Relaxed structures from a DFT study of an N dangling bond (backed by three Ga) near the interface of Al2SiO5 on GaN(0001)

They can include metastable forms and reference structures, such as a clean host or a free molecule. Learned potentials proposed many of the starting structures, and made any amorphous part.

A reaction's end (Al30Ga75H5N75O76Si15, net moment 1 μB), relaxed in r2SCAN:
276
Lattice="11.4785 0 0 -0.4415 11.47 0 0.5053 -0.5656 23.5528" pbc="T T T"
N 3.591 0.921 0.03
N 7.24 8.604 0.041
N 0.999 10.132 0.04
N 0.469 1.657 0.068
N 2.696 3.959 0.077
N 8.079 5.552 0.079
N 10.285 7.845 0.064
N 9.384 10.869 0.077
Ga 8.462 0.723 0.498
Ga 5.388 1.494 0.497
Ga 3.64 7.531 0.537
Ga 7.579 3.733 0.554
Ga 4.508 4.512 0.578
Ga 1.422 5.29 0.63
Ga 9.878 6.006 0.616
Ga 6.697 6.824 0.623
Ga 5.85 9.83 0.561
Ga 2.822 10.552 0.591
Ga 2.247 2.19 0.688
Ga 10.69 3.001 0.653
Ga 0.59 8.327 0.656
Ga 8.938 9.079 0.723
Ga -0.328 11.373 0.722
N 8.475 0.685 2.481
N 5.4 1.443 2.478
N 7.603 3.738 2.519
N 3.619 7.558 2.533
N 5.85 9.877 2.528
N 2.296 2.188 2.614
N 10.694 2.976 2.597
N 4.512 4.495 2.551
N 1.431 5.291 2.582
N 9.829 6.037 2.573
N 6.726 6.807 2.581
N 0.566 8.329 2.59
N 8.95 9.096 2.639
N 2.761 10.614 2.554
N -0.342 11.373 2.638
Ga 6.718 0.184 3.169
Ga 3.648 0.921 3.195
Ga 8.914 2.464 3.176
Ga 5.836 3.226 3.162
Ga 2.754 3.993 3.196
Ga 11.147 4.764 3.216
Ga 8.049 5.524 3.184
Ga 4.949 6.285 3.171
Ga 1.888 7.058 3.233
Ga 10.278 7.814 3.233
Ga 7.159 8.59 3.205
Ga 4.083 9.336 3.177
Ga 1.009 10.11 3.238
Ga 9.353 10.894 3.226
Ga 0.533 1.696 3.251
N 6.724 0.179 5.131
N 8.927 2.46 5.133
N 5.837 3.227 5.122
N 8.052 5.522 5.142
N 4.95 6.287 5.131
N 4.076 9.347 5.142
N 3.635 0.927 5.155
N 0.542 1.691 5.197
N 2.747 3.985 5.155
N 11.148 4.756 5.162
N 1.873 7.059 5.179
N 10.273 7.826 5.18
N 7.161 8.59 5.158
N 0.993 10.117 5.186
N 9.368 10.887 5.172
Ga 11.577 -0.094 5.831
Ga 8.486 0.686 5.794
Ga 5.396 1.452 5.777
Ga 2.316 2.205 5.812
Ga 10.691 2.974 5.788
Ga 7.601 3.734 5.766
Ga 4.514 4.507 5.771
Ga 1.436 5.268 5.796
Ga 9.822 6.034 5.778
Ga 6.712 6.797 5.768
Ga 3.647 7.564 5.796
Ga 0.56 8.338 5.829
Ga 8.928 9.096 5.796
Ga 5.833 9.863 5.788
Ga 2.76 10.615 5.82
N 8.5 0.683 7.745
N 5.384 1.458 7.726
N 10.699 2.973 7.739
N 7.603 3.73 7.721
N 4.505 4.508 7.724
N 1.438 5.271 7.744
N 9.834 6.035 7.722
N 6.707 6.794 7.719
N 3.647 7.56 7.742
N 5.829 9.866 7.742
N 11.569 -0.101 7.797
N 2.308 2.199 7.782
N 0.571 8.353 7.783
N 8.933 9.09 7.751
N 2.75 10.611 7.786
Ga 6.719 0.193 8.344
Ga 8.054 5.531 8.309
Ga 3.643 0.917 8.411
Ga 0.525 1.692 8.395
Ga 8.938 2.47 8.375
Ga 5.824 3.245 8.361
Ga 2.755 4.001 8.392
Ga 11.155 4.756 8.36
Ga 4.947 6.277 8.4
Ga 1.893 7.054 8.393
Ga 10.277 7.82 8.366
Ga 7.157 8.577 8.362
Ga 4.073 9.323 8.426
Ga 9.351 10.863 8.428
Ga 0.993 10.133 8.474
N 8.075 5.545 10.236
N 6.713 0.223 10.268
N 8.949 2.487 10.336
N 5.815 3.262 10.308
N 11.169 4.751 10.312
N 1.899 7.05 10.327
N 10.309 7.809 10.305
N 7.145 8.565 10.303
N 3.64 0.909 10.383
N 0.503 1.688 10.36
N 2.743 4.001 10.362
N 4.939 6.256 10.36
N 4.073 9.294 10.379
N 9.31 10.852 10.409
N 0.981 10.165 10.492
Ga 5.405 1.462 10.936
Ga 2.289 2.201 10.885
Ga 7.598 3.791 10.851
Ga 9.832 6.036 10.856
Ga 6.718 6.775 10.89
Ga 0.583 8.317 10.949
Ga 5.846 9.88 10.898
Ga 8.44 0.71 10.965
Ga 10.699 3.002 10.978
Ga 4.502 4.504 11.045
Ga 1.435 5.296 10.963
Ga 8.911 9.013 11.01
Ga 11.488 -0.069 11.052
Ga 3.642 7.52 11.117
Ga 2.818 10.585 11.117
H 9.019 8.648 12.49
O 6.011 10.351 12.607
O 2.233 2.091 12.747
O 7.571 3.83 12.7
O 9.792 5.675 12.704
O 6.837 6.405 12.678
O 8.349 1.085 12.835
O 5.456 1.815 12.796
O 0.958 8.174 12.762
O 11.088 0.37 12.907
O 11.099 3.156 12.886
O 4.161 4.161 12.914
O 1.187 5.451 12.866
O 3.57 7.075 12.896
O 3.306 10.411 12.883
Al 7.111 2.261 13.409
Al 0.616 1.778 13.514
Al 11.139 4.831 13.491
Al 8.189 5.429 13.505
Al 3.866 2.237 13.6
Al 2.151 6.659 13.792
Al 9.506 0.181 13.888
O 8.137 10.093 14.015
Si 6.449 10.081 14.096
Si 0.549 8.822 14.189
Al 6.348 7.043 14.282
Si 4.276 4.763 14.447
O 1.329 10.209 14.44
Si 2.874 10.786 14.374
O 10.49 8.888 14.482
O 3.466 0.884 14.632
O 8.124 7.035 14.619
O 5.938 8.651 14.624
O 5.56 5.596 14.849
O 8.753 4.476 14.877
Al 8.831 8.633 14.852
O 7.108 2.404 15.081
O 4.083 3.248 15.132
O 2.95 5.515 15.101
O 1.154 7.543 15.089
O 6.472 -0.277 15.159
O 0.787 1.734 15.189
O 11.195 5.243 15.268
O 9.732 0.748 15.47
O 3.551 10.27 15.84
Si 9.761 4.752 16.03
Al 0.094 6.753 16.439
O 8.62 9.231 16.425
Al 5.608 -0.368 16.648
Al 1.052 0.815 16.563
Si 6.671 2.441 16.576
O 5.3 1.529 16.841
Al 3.617 2.412 16.751
O 10.107 3.361 16.851
O 0.751 10.571 16.874
Al 9.491 1.373 17.012
O 1.785 3.513 16.972
Al 2.785 5.057 16.965
O 9.693 6.11 16.957
O 6.621 3.895 17.224
O 2.684 0.973 17.279
O 1.462 6.183 17.422
O 11.151 8.145 17.413
Al 2.652 10.633 17.386
O 7.77 1.602 17.523
Al 0.242 3.24 17.698
O 4.022 3.905 17.733
O 3.889 6.621 17.692
O 6.707 6.787 17.731
Si 8.141 9.704 17.837
O 6.528 10.136 17.76
O 11.311 1.389 17.881
Si 0.384 9.422 17.977
O 9.363 -0.278 18.236
Al 8.429 6.737 18.228
O 2.02 9.058 18.196
O 4.204 10.811 18.213
Si 5.319 6.905 18.523
Al 2.408 7.328 18.452
Al 5.57 4.089 18.594
O 8.436 8.447 18.83
O 11.314 4.106 19.149
Al 5.437 10.07 19.218
O 11.24 10.196 19.215
Al 10.747 0.152 19.254
O 8.821 5.309 19.272
O 4.964 8.309 19.28
Al 7.538 1.727 19.382
O 9.164 2.541 19.433
H 3.205 2.109 19.56
O 6.197 2.818 19.641
O 5.383 5.589 19.551
Si 9.759 4.087 19.655
O 7.089 0.081 19.965
O 2.066 6.959 20.055
O 10.676 0.895 20.908
O 5.35 10.024 21.083
O 1.743 -0.373 21.303
O 7.672 1.974 21.341
O 1.389 2.568 21.332
O 10.12 3.81 21.285
O 2.329 4.717 21.303
O 9.391 7.298 21.298
O 6.357 7.494 21.343
O 8.043 9.854 21.34
O 4.625 2.6 21.443
O 2.931 9.045 21.357
Al 9.44 2.139 21.543
Si 6.254 2.933 21.52
O 6.705 4.477 21.499
Al 5.673 5.872 21.505
O 0.281 6.018 21.472
Si 2.424 6.345 21.495
O 4.054 6.676 21.501
Al 4.61 8.434 21.524
O 0.235 8.644 21.452
Si 6.757 10.801 21.477
Al 0.456 4.229 21.582
Al 7.933 8.136 21.691
Al 0.821 0.982 21.767
Al 3.048 3.19 21.775
Si 1.522 9.589 21.816
Si 10.875 7.312 21.859
H 4.048 0.356 22.562
H 8.548 4.999 22.611
H 9.895 10.225 22.611
N 7.182 -0.343 23.253
N 9.472 1.931 23.435
N 6.325 2.691 23.423
N 2.317 6.517 23.369
N 11.692 4.168 23.521
N 5.477 5.712 23.528
N 4.632 8.734 23.492

A reaction's end (Al30Ga75H5N75O76Si15, net moment 1 μB), relaxed in r2SCAN:
276
Lattice="11.4785 0 0 -0.4415 11.47 0 0.5053 -0.5656 23.5528" pbc="T T T"
N 3.598 0.919 0.031
N 7.246 8.602 0.042
N 1.005 10.13 0.04
N 0.476 1.655 0.068
N 2.703 3.957 0.075
N 8.086 5.55 0.079
N 10.292 7.843 0.064
N 9.391 10.867 0.077
Ga 8.469 0.721 0.498
Ga 5.395 1.492 0.497
Ga 3.647 7.529 0.537
Ga 7.585 3.731 0.554
Ga 4.514 4.51 0.578
Ga 1.429 5.288 0.63
Ga 9.885 6.004 0.617
Ga 6.704 6.822 0.624
Ga 5.857 9.828 0.562
Ga 2.828 10.55 0.591
Ga 2.253 2.188 0.688
Ga 10.697 2.999 0.653
Ga 0.596 8.325 0.657
Ga 8.944 9.076 0.723
Ga -0.321 11.371 0.723
N 8.482 0.683 2.481
N 5.407 1.441 2.479
N 7.609 3.736 2.52
N 3.626 7.556 2.533
N 5.857 9.875 2.528
N 2.303 2.187 2.614
N 10.7 2.974 2.598
N 4.519 4.493 2.551
N 1.438 5.288 2.582
N 9.836 6.035 2.573
N 6.732 6.805 2.581
N 0.573 8.327 2.59
N 8.957 9.094 2.639
N 2.768 10.612 2.554
N -0.335 11.371 2.639
Ga 6.725 0.182 3.169
Ga 3.655 0.919 3.195
Ga 8.92 2.462 3.177
Ga 5.843 3.224 3.162
Ga 2.761 3.991 3.196
Ga 11.153 4.762 3.216
Ga 8.056 5.522 3.184
Ga 4.955 6.282 3.171
Ga 1.895 7.056 3.233
Ga 10.285 7.812 3.233
Ga 7.165 8.588 3.205
Ga 4.09 9.334 3.177
Ga 1.015 10.108 3.238
Ga 9.36 10.892 3.227
Ga 0.539 1.694 3.251
N 6.731 0.177 5.132
N 8.934 2.458 5.133
N 5.844 3.225 5.122
N 8.058 5.52 5.142
N 4.957 6.285 5.131
N 4.082 9.345 5.142
N 3.642 0.925 5.155
N 0.549 1.689 5.197
N 2.753 3.983 5.155
N 11.154 4.754 5.162
N 1.879 7.057 5.18
N 10.279 7.824 5.18
N 7.167 8.588 5.158
N 0.999 10.115 5.186
N 9.375 10.885 5.173
Ga 11.584 -0.096 5.832
Ga 8.493 0.684 5.795
Ga 5.402 1.45 5.777
Ga 2.322 2.203 5.812
Ga 10.698 2.972 5.789
Ga 7.608 3.732 5.766
Ga 4.521 4.505 5.771
Ga 1.443 5.266 5.796
Ga 9.828 6.032 5.779
Ga 6.718 6.795 5.768
Ga 3.654 7.562 5.796
Ga 0.567 8.336 5.829
Ga 8.935 9.094 5.797
Ga 5.84 9.861 5.788
Ga 2.767 10.613 5.82
N 8.507 0.682 7.745
N 5.391 1.456 7.726
N 10.706 2.971 7.74
N 7.61 3.728 7.721
N 4.512 4.506 7.724
N 1.445 5.269 7.744
N 9.841 6.033 7.722
N 6.713 6.792 7.72
N 3.654 7.558 7.742
N 5.835 9.864 7.743
N 11.576 -0.103 7.798
N 2.315 2.197 7.782
N 0.578 8.351 7.783
N 8.94 9.088 7.751
N 2.757 10.609 7.786
Ga 6.725 0.191 8.344
Ga 8.06 5.529 8.309
Ga 3.65 0.915 8.411
Ga 0.532 1.691 8.395
Ga 8.945 2.468 8.375
Ga 5.83 3.243 8.361
Ga 2.762 3.999 8.393
Ga 11.162 4.754 8.36
Ga 4.953 6.276 8.4
Ga 1.899 7.052 8.393
Ga 10.284 7.818 8.366
Ga 7.163 8.575 8.363
Ga 4.08 9.321 8.427
Ga 9.358 10.861 8.428
Ga 1 10.131 8.475
N 8.082 5.543 10.236
N 6.72 0.221 10.268
N 8.956 2.485 10.337
N 5.822 3.26 10.309
N 11.176 4.749 10.312
N 1.906 7.048 10.327
N 10.316 7.808 10.305
N 7.152 8.563 10.303
N 3.647 0.907 10.383
N 0.51 1.686 10.361
N 2.75 3.999 10.362
N 4.946 6.254 10.36
N 4.08 9.292 10.38
N 9.317 10.85 10.409
N 0.988 10.163 10.492
Ga 5.412 1.461 10.936
Ga 2.296 2.199 10.885
Ga 7.605 3.789 10.852
Ga 9.839 6.034 10.856
Ga 6.725 6.773 10.89
Ga 0.59 8.315 10.949
Ga 5.853 9.878 10.898
Ga 8.447 0.708 10.965
Ga 10.706 3 10.979
Ga 4.509 4.503 11.045
Ga 1.442 5.294 10.963
Ga 8.917 9.011 11.011
Ga 11.495 -0.071 11.052
Ga 3.649 7.518 11.117
Ga 2.825 10.583 11.117
H 9.025 8.646 12.49
O 6.018 10.349 12.607
O 2.24 2.089 12.748
O 7.577 3.828 12.701
O 9.799 5.673 12.704
O 6.844 6.404 12.678
O 8.356 1.083 12.835
O 5.463 1.813 12.796
O 0.966 8.173 12.762
O 11.095 0.368 12.907
O 11.106 3.154 12.886
O 4.168 4.16 12.914
O 1.193 5.449 12.866
O 3.577 7.073 12.896
O 3.313 10.412 12.883
Al 7.118 2.259 13.409
Al 0.623 1.776 13.514
Al 11.146 4.829 13.491
Al 8.196 5.427 13.505
Al 3.873 2.235 13.6
Al 2.157 6.658 13.792
Al 9.513 0.179 13.888
O 8.144 10.091 14.015
Si 6.456 10.079 14.096
Si 0.556 8.82 14.189
Al 6.355 7.042 14.283
Si 4.283 4.761 14.447
O 1.336 10.208 14.441
Si 2.881 10.786 14.375
O 10.498 8.886 14.481
O 3.473 0.884 14.634
O 8.131 7.033 14.619
O 5.945 8.65 14.624
O 5.567 5.595 14.848
O 8.76 4.474 14.877
Al 8.838 8.631 14.852
O 7.115 2.402 15.081
O 4.09 3.247 15.132
O 2.957 5.513 15.101
O 1.161 7.541 15.089
O 6.48 -0.279 15.159
O 0.794 1.732 15.189
O 11.201 5.242 15.268
O 9.739 0.747 15.47
O 3.558 10.269 15.84
Si 9.769 4.75 16.031
Al 0.101 6.752 16.439
O 8.628 9.23 16.425
Al 5.616 -0.37 16.649
Al 1.061 0.815 16.565
Si 6.679 2.439 16.576
Al 3.626 2.409 16.749
O 5.308 1.527 16.84
O 10.115 3.36 16.851
O 0.759 10.57 16.875
Al 9.498 1.371 17.012
O 1.791 3.512 16.972
Al 2.791 5.055 16.964
O 9.7 6.108 16.957
O 6.629 3.893 17.224
O 2.692 0.972 17.282
O 1.469 6.182 17.422
O 11.158 8.144 17.412
Al 2.66 10.632 17.387
O 7.778 1.6 17.523
Al 0.249 3.239 17.699
O 4.03 3.903 17.732
O 3.896 6.619 17.692
O 6.714 6.785 17.731
Si 8.148 9.702 17.836
O 6.535 10.134 17.76
O 11.318 1.388 17.882
Si 0.392 9.421 17.977
O 9.371 -0.28 18.236
Al 8.436 6.735 18.228
O 2.028 9.056 18.196
O 4.212 10.81 18.213
Si 5.325 6.903 18.523
Al 2.415 7.327 18.452
Al 5.577 4.086 18.593
O 8.444 8.445 18.829
O 11.32 4.104 19.151
Al 5.445 10.067 19.218
O 11.248 10.194 19.215
Al 10.754 0.15 19.255
O 8.827 5.307 19.272
O 4.971 8.307 19.28
Al 7.545 1.725 19.383
O 9.171 2.539 19.434
H 3.186 2.192 19.561
O 6.203 2.815 19.641
O 5.389 5.587 19.55
Si 9.766 4.086 19.655
O 7.097 0.078 19.965
O 2.072 6.957 20.055
O 10.682 0.893 20.908
O 5.357 10.022 21.083
O 1.75 -0.374 21.303
O 7.679 1.972 21.341
O 1.394 2.566 21.334
O 10.125 3.809 21.286
O 2.335 4.715 21.303
O 9.397 7.296 21.298
O 6.363 7.491 21.343
O 8.05 9.851 21.341
O 4.632 2.595 21.445
O 2.937 9.044 21.357
Al 9.446 2.138 21.543
Si 6.261 2.93 21.521
O 6.711 4.475 21.499
Al 5.679 5.87 21.505
O 0.288 6.016 21.472
Si 2.43 6.343 21.495
O 4.061 6.674 21.501
Al 4.616 8.432 21.524
O 0.241 8.642 21.452
Si 6.764 10.798 21.478
Al 0.462 4.228 21.582
Al 7.94 8.134 21.692
Al 0.827 0.979 21.768
Al 3.054 3.187 21.773
Si 1.528 9.588 21.816
Si 10.882 7.31 21.86
H 4.056 0.355 22.563
H 8.555 4.997 22.611
H 9.901 10.223 22.611
N 7.188 -0.345 23.253
N 9.478 1.929 23.435
N 6.332 2.689 23.423
N 2.324 6.515 23.369
N 11.698 4.167 23.521
N 5.483 5.71 23.528
N 4.639 8.732 23.492

A reaction's end (Al30Ga75H5N75O76Si15, net moment 1 μB), relaxed in r2SCAN:
276
Lattice="11.4785 0 0 -0.4415 11.47 0 0.5053 -0.5656 23.5528" pbc="T T T"
N 7.237 8.61 0.045
N 0.997 10.134 0.045
N 0.467 1.667 0.072
N 2.688 3.967 0.103
N 8.086 5.56 0.088
N 10.283 7.85 0.069
N 9.387 10.873 0.079
N 3.6 0.937 0.226
Ga 8.466 0.727 0.5
Ga 5.414 1.514 0.481
Ga 3.644 7.531 0.533
Ga 7.588 3.743 0.561
Ga 4.508 4.514 0.577
Ga 1.415 5.305 0.64
Ga 9.881 6.011 0.62
Ga 6.699 6.827 0.624
Ga 5.85 9.837 0.562
Ga 2.82 10.54 0.582
Ga 2.224 2.212 0.708
Ga 10.689 3.01 0.661
Ga 0.585 8.332 0.662
Ga 8.936 9.083 0.725
Ga -0.326 11.38 0.723
N 8.477 0.69 2.483
N 5.41 1.454 2.482
N 7.605 3.745 2.525
N 3.622 7.562 2.532
N 5.851 9.884 2.529
N 2.288 2.202 2.638
N 10.693 2.984 2.605
N 4.514 4.501 2.553
N 1.43 5.301 2.59
N 9.831 6.043 2.578
N 6.726 6.813 2.583
N 0.565 8.335 2.595
N 8.95 9.102 2.642
N 2.761 10.614 2.56
N -0.342 11.381 2.641
Ga 6.722 0.188 3.171
Ga 3.65 0.928 3.19
Ga 8.914 2.47 3.182
Ga 5.838 3.238 3.167
Ga 2.756 4.007 3.203
Ga 11.147 4.771 3.224
Ga 8.051 5.531 3.187
Ga 4.95 6.29 3.173
Ga 1.89 7.067 3.238
Ga 10.278 7.819 3.237
Ga 7.16 8.595 3.207
Ga 4.087 9.339 3.178
Ga 1.006 10.117 3.241
Ga 9.354 10.899 3.229
Ga 0.526 1.702 3.263
N 6.726 0.185 5.133
N 8.928 2.465 5.138
N 5.839 3.234 5.127
N 8.053 5.528 5.146
N 4.952 6.293 5.133
N 4.077 9.352 5.143
N 3.637 0.933 5.154
N 0.541 1.696 5.206
N 2.748 3.993 5.161
N 11.149 4.762 5.169
N 1.874 7.065 5.183
N 10.274 7.832 5.184
N 7.162 8.596 5.16
N 0.993 10.123 5.189
N 9.369 10.892 5.175
Ga 11.578 -0.09 5.837
Ga 8.488 0.692 5.798
Ga 5.397 1.457 5.779
Ga 2.318 2.211 5.813
Ga 10.691 2.98 5.795
Ga 7.603 3.74 5.771
Ga 4.516 4.513 5.776
Ga 1.437 5.275 5.801
Ga 9.822 6.04 5.783
Ga 6.713 6.802 5.771
Ga 3.649 7.569 5.799
Ga 0.562 8.344 5.832
Ga 8.929 9.101 5.799
Ga 5.835 9.869 5.79
Ga 2.762 10.621 5.82
N 8.502 0.688 7.748
N 5.386 1.463 7.727
N 10.7 2.978 7.745
N 7.605 3.734 7.724
N 4.508 4.513 7.728
N 1.44 5.276 7.748
N 9.836 6.04 7.726
N 6.708 6.798 7.722
N 3.65 7.564 7.744
N 5.831 9.87 7.744
N 11.57 -0.096 7.801
N 2.31 2.205 7.784
N 0.573 8.358 7.786
N 8.935 9.095 7.753
N 2.752 10.616 7.786
Ga 6.72 0.198 8.347
Ga 8.056 5.536 8.313
Ga 3.645 0.923 8.411
Ga 0.527 1.697 8.398
Ga 8.939 2.475 8.38
Ga 5.826 3.249 8.365
Ga 2.757 4.006 8.396
Ga 11.157 4.761 8.364
Ga 4.949 6.282 8.405
Ga 1.895 7.059 8.395
Ga 10.279 7.825 8.369
Ga 7.159 8.581 8.364
Ga 4.075 9.328 8.427
Ga 9.352 10.867 8.431
Ga 0.995 10.138 8.476
N 8.078 5.549 10.24
N 6.715 0.227 10.27
N 8.951 2.49 10.341
N 5.818 3.266 10.312
N 11.172 4.755 10.316
N 1.903 7.054 10.329
N 10.311 7.813 10.307
N 7.148 8.568 10.303
N 3.642 0.915 10.382
N 0.506 1.692 10.363
N 2.746 4.005 10.365
N 4.942 6.26 10.364
N 4.075 9.297 10.378
N 9.312 10.855 10.412
N 0.982 10.169 10.492
Ga 5.407 1.466 10.938
Ga 2.291 2.205 10.888
Ga 7.601 3.795 10.855
Ga 9.835 6.041 10.859
Ga 6.721 6.779 10.894
Ga 5.848 9.883 10.897
Ga 8.442 0.713 10.969
Ga 10.702 3.005 10.982
Ga 4.505 4.508 11.05
Ga 1.439 5.3 10.966
Ga 0.587 8.32 10.951
Ga 8.912 9.016 11.013
Ga 11.49 -0.065 11.055
Ga 3.645 7.524 11.119
Ga 2.82 10.59 11.112
H 9.017 8.645 12.491
O 6.022 10.344 12.606
O 2.237 2.095 12.749
O 7.574 3.833 12.704
O 9.797 5.678 12.706
O 6.844 6.41 12.682
O 8.352 1.086 12.839
O 5.46 1.817 12.797
O 0.964 8.173 12.761
O 11.09 0.374 12.908
O 11.104 3.158 12.888
O 4.167 4.163 12.92
O 1.194 5.452 12.868
O 3.576 7.079 12.899
O 3.315 10.426 12.874
Al 7.114 2.263 13.413
Al 0.62 1.779 13.516
Al 11.145 4.833 13.492
Al 8.195 5.431 13.509
Al 3.871 2.242 13.603
Al 2.16 6.658 13.797
Al 9.51 0.185 13.893
O 8.148 10.093 14.017
Si 6.461 10.08 14.095
Si 0.557 8.822 14.187
Al 6.356 7.046 14.287
O 1.332 10.215 14.425
Si 2.877 10.793 14.365
Si 4.285 4.764 14.454
O 10.499 8.883 14.479
O 3.469 0.89 14.634
O 8.131 7.036 14.624
O 5.948 8.654 14.632
O 8.761 4.476 14.879
O 5.568 5.599 14.852
Al 8.841 8.634 14.858
O 7.108 2.409 15.083
O 4.094 3.25 15.14
O 2.958 5.514 15.106
O 1.164 7.546 15.09
O 6.486 -0.273 15.154
O 0.791 1.727 15.19
O 11.203 5.245 15.268
O 9.733 0.754 15.475
O 3.556 10.265 15.819
Si 9.771 4.754 16.031
Al 0.103 6.753 16.439
O 8.643 9.241 16.428
Al 5.621 -0.377 16.639
Al 1.063 0.814 16.567
Si 6.673 2.44 16.579
O 5.307 1.519 16.843
Al 3.624 2.4 16.751
O 10.116 3.365 16.853
O 0.759 10.565 16.863
Al 9.498 1.379 17.018
O 1.786 3.508 16.964
Al 2.789 5.046 16.972
O 9.702 6.113 16.954
O 6.606 3.893 17.225
O 2.693 0.965 17.285
O 1.469 6.179 17.424
O 11.159 8.143 17.414
Al 2.661 10.624 17.368
O 7.776 1.606 17.524
Al 0.249 3.239 17.7
O 3.897 6.603 17.698
O 6.718 6.784 17.738
O 4.011 3.88 17.759
Si 8.16 9.706 17.842
O 6.548 10.132 17.764
O 11.322 1.39 17.882
Si 0.393 9.422 17.973
O 9.373 -0.272 18.246
Al 8.442 6.737 18.231
O 2.03 9.054 18.189
O 4.222 10.775 18.18
Si 5.327 6.895 18.527
Al 2.416 7.325 18.452
Al 5.564 4.079 18.602
O 8.453 8.446 18.83
O 11.33 4.103 19.155
Al 5.445 10.057 19.209
O 11.252 10.201 19.209
Al 10.76 0.157 19.26
O 8.841 5.31 19.266
O 4.963 8.299 19.278
Al 7.559 1.729 19.386
O 9.183 2.54 19.419
O 6.225 2.825 19.647
O 5.39 5.582 19.557
Si 9.772 4.085 19.653
O 7.092 0.092 19.97
H 3.931 1.061 20.015
O 2.064 6.964 20.057
H 3.454 0.547 20.261
O 10.687 0.907 20.912
O 5.358 10.016 21.071
O 1.702 -0.39 21.316
O 7.692 1.995 21.341
O 1.424 2.569 21.32
O 10.129 3.807 21.285
O 2.307 4.737 21.319
O 9.38 7.301 21.305
O 6.353 7.499 21.345
O 8.044 9.857 21.342
O 4.655 2.849 21.427
O 2.926 9.042 21.365
Si 6.299 2.999 21.512
O 6.807 4.528 21.493
Al 5.687 5.866 21.5
O 0.26 6.019 21.469
Si 2.427 6.361 21.498
O 4.059 6.673 21.502
Al 4.613 8.433 21.52
O 0.23 8.637 21.457
Si 6.755 10.802 21.472
Al 9.453 2.143 21.553
Al 0.459 4.237 21.577
Al 7.927 8.141 21.695
Al 0.833 0.996 21.771
Al 3.046 3.232 21.807
Si 1.514 9.582 21.823
Si 10.865 7.311 21.863
H 8.541 5.003 22.62
H 9.899 10.229 22.613
N 7.184 -0.337 23.248
N 9.476 1.936 23.445
N 6.339 2.711 23.414
N 2.317 6.528 23.373
N 11.693 4.173 23.522
N 5.48 5.71 23.523
N 4.636 8.735 23.489
